Relaxed structures: R-3m CaCN2(01-12) on Pn-3m Cu2O(110)

4 cells of CaCN2(01-12) on 3 of Cu2O(110), with [2-1-10] along [1-11]; the film is strained by +0.1% and −3.5% in the plane and +3.8% along its normal. The learned potential PET-MAD placed the film on the substrate, for up to three pairs of terminations. DFT then relaxed up to 6 Å on each side of the interface, with the rest of the substrate held and the rest of the film rigid, and the same atoms of each slab alone.

The strained slab of R-3m CaCN2(01-12) alone (28 C, 28 Ca and 56 N atoms), relaxed in r2SCAN+rVV10:
112
Lattice="4.2398 5.996 0 -8.4796 5.996 0 0 0 33.6" pbc="T T F"
N -2.841 2.817 7.33
N -7.081 5.815 7.33
N -0.721 5.815 7.33
N -4.961 8.813 7.33
C -1.931 2.174 7.819
C -6.17 5.171 7.819
C 0.189 5.171 7.819
C -4.05 8.169 7.819
Ca 1.311 2.13 7.862
Ca -2.929 5.128 7.862
Ca 3.431 5.128 7.862
Ca -0.809 8.126 7.862
N -1.003 1.518 8.314
N -5.243 4.516 8.314
N 1.117 4.516 8.314
N -3.123 7.514 8.314
N -2.657 4.934 10.226
N -6.897 7.932 10.226
N -0.537 7.932 10.226
N -4.777 10.93 10.226
Ca -0.718 1.317 10.758
Ca -4.958 4.315 10.758
C -1.772 4.311 10.803
Ca 1.402 4.315 10.758
C -6.012 7.309 10.803
Ca -2.838 7.313 10.758
C 0.348 7.309 10.803
C -3.892 10.307 10.803
N -0.885 3.688 11.377
N -5.125 6.686 11.377
N 1.235 6.686 11.377
N -3.005 9.684 11.377
N -0.33 0.994 13.144
N -4.57 3.992 13.144
N 1.79 3.992 13.144
N -2.45 6.99 13.144
Ca -0.489 3.448 13.766
C -3.667 3.451 13.769
C -7.907 6.449 13.769
Ca -4.729 6.446 13.766
C -1.547 6.449 13.769
Ca 1.631 6.446 13.766
C -5.787 9.447 13.769
Ca -2.609 9.444 13.766
N -2.766 2.908 14.393
N -7.005 5.906 14.393
N -0.646 5.906 14.393
N -4.885 8.904 14.393
N -0.255 3.19 16.175
N -4.495 6.188 16.175
N 1.865 6.188 16.175
N -2.375 9.186 16.175
Ca -2.534 2.645 16.797
C 0.647 2.648 16.8
Ca -6.774 5.643 16.797
C -3.592 5.646 16.8
Ca -0.414 5.643 16.797
C 2.767 5.646 16.8
Ca -4.654 8.641 16.797
C -1.472 8.644 16.8
N -2.691 5.104 17.424
N -6.931 8.102 17.424
N -0.571 8.102 17.424
N -4.811 11.1 17.424
N -2.3 2.387 19.206
N -6.54 5.385 19.206
N -0.18 5.385 19.206
N -4.42 8.383 19.206
C -1.398 1.846 19.831
C -5.638 4.844 19.831
Ca -2.46 4.841 19.828
C 0.722 4.844 19.831
Ca -6.699 7.839 19.828
C -3.518 7.842 19.831
Ca -0.34 7.839 19.828
Ca -4.58 10.837 19.828
N -0.496 1.303 20.455
N -4.736 4.301 20.455
N 1.624 4.301 20.455
N -2.616 7.299 20.455
N -2.054 4.594 22.228
N -6.294 7.592 22.228
N 0.066 7.592 22.228
N -4.174 10.59 22.228
C -1.168 3.975 22.803
C -5.408 6.973 22.803
C 0.952 6.973 22.803
C -3.288 9.971 22.803
Ca -0.105 0.975 22.851
Ca -4.345 3.973 22.851
Ca 2.015 3.973 22.851
Ca -2.225 6.971 22.851
N -0.285 3.356 23.381
N -4.524 6.354 23.381
N 1.835 6.354 23.381
N -2.405 9.352 23.381
N 0.194 0.762 25.313
N -4.046 3.76 25.313
N 2.314 3.76 25.313
N -1.926 6.758 25.313
Ca -0.001 3.156 25.748
Ca -4.241 6.154 25.748
Ca 2.119 6.154 25.748
Ca -2.121 9.152 25.748
C -3.117 3.113 25.817
C -7.357 6.111 25.817
C -0.997 6.111 25.817
C -5.237 9.109 25.817
N -2.208 2.472 26.305
N -6.447 5.47 26.305
N -0.088 5.47 26.305
N -4.328 8.468 26.305
